Relaxed structures: YOBr on PtO2

In the stack, the two sheets are strained by up to about 3% to share a cell.

The stack (Br20O54Pt17Y20), relaxed in r2SCAN+rVV10:
111
Lattice="8.394 0 0 -0.2894 17.2142 0 0 0 24.5125" pbc="T T F"
O 1.787 0.335 7.006
O 7.201 1.35 7.005
O 4.223 2.367 7.006
O 1.242 3.381 7.008
O 6.654 4.392 7.012
O 3.675 5.4 7.013
O 0.696 6.409 7.009
O 6.113 7.423 7.006
O 3.136 8.438 7.005
O 0.156 9.455 7.004
O 5.568 10.469 7.006
O 2.586 11.48 7.01
O 8.001 12.491 7.012
O 5.022 13.502 7.012
O 2.043 14.513 7.011
O 7.457 15.524 7.01
O 4.477 16.536 7.007
Pt 5.414 1.011 7.944
Pt 2.434 2.026 7.942
Pt 7.848 3.038 7.946
Pt 4.325 7.088 7.948
Pt 1.347 8.101 7.942
Pt 6.761 9.115 7.939
Pt 3.781 10.126 7.944
Pt 2.69 16.201 7.949
Pt -0.29 17.212 7.946
Pt 4.869 4.05 7.952
Pt 1.889 5.063 7.956
Pt 7.304 6.076 7.954
Pt 0.801 11.139 7.951
Pt 6.214 12.152 7.955
Pt 3.234 13.164 7.954
Pt 0.255 14.176 7.953
Pt 5.67 15.188 7.952
O 3.623 0.678 8.88
O 0.644 1.685 8.875
O 6.061 2.692 8.882
O 3.083 3.706 8.892
O 0.101 4.722 8.897
O 5.515 5.738 8.897
O 2.536 6.756 8.89
O 7.954 7.769 8.877
O 4.979 8.776 8.874
O 1.997 9.784 8.883
O 7.407 10.797 8.891
O 4.423 11.81 8.893
O 1.445 12.823 8.894
O 6.863 13.839 8.894
O 3.885 14.852 8.893
O 0.906 15.865 8.891
O 6.317 16.879 8.889
Br 4.515 0.165 11.928
Br 1.128 1.895 11.94
Br 6.129 3.622 11.932
Br 2.742 5.333 11.924
Br 7.746 7.048 11.936
Br 4.352 8.777 11.937
Br 0.97 10.503 11.925
Br 5.986 12.221 11.922
Br 2.596 13.943 11.922
Br 7.603 15.662 11.919
Y 7.01 1.03 13.584
Y 3.623 2.753 13.583
Y 0.237 4.474 13.583
Y 5.246 6.194 13.583
Y 1.86 7.916 13.583
Y 6.866 9.639 13.584
Y 3.479 11.359 13.583
Y 0.093 13.08 13.581
Y 5.101 14.803 13.582
Y 1.714 16.523 13.583
O 0.31 0.169 14.722
O 2.814 1.03 14.722
O 5.317 1.891 14.723
O 7.821 2.752 14.722
O 1.931 3.613 14.724
O 4.435 4.474 14.722
O 6.939 5.334 14.725
O 1.048 6.195 14.721
O 3.552 7.055 14.723
O 6.056 7.917 14.722
O 0.165 8.778 14.722
O 2.668 9.639 14.722
O 5.173 10.499 14.723
O 7.676 11.36 14.722
O 1.786 12.22 14.723
O 4.29 13.081 14.72
O 6.794 13.941 14.722
O 0.903 14.802 14.721
O 3.408 15.662 14.722
O 5.912 16.523 14.722
Y 4.507 0.17 15.862
Y 1.12 1.892 15.861
Y 6.128 3.613 15.862
Y 2.741 5.334 15.862
Y 7.749 7.056 15.861
Y 4.362 8.777 15.861
Y 0.975 10.499 15.862
Y 5.983 12.22 15.862
Y 2.597 13.941 15.861
Y 7.604 15.663 15.862
Br 7.011 1.03 17.519
Br 3.624 2.752 17.52
Br 0.238 4.474 17.519
Br 5.244 6.196 17.521
Br 1.86 7.917 17.52
Br 6.866 9.637 17.519
Br 3.48 11.359 17.52
Br 0.093 13.081 17.519
Br 5.1 14.803 17.52
Br 1.715 16.524 17.52
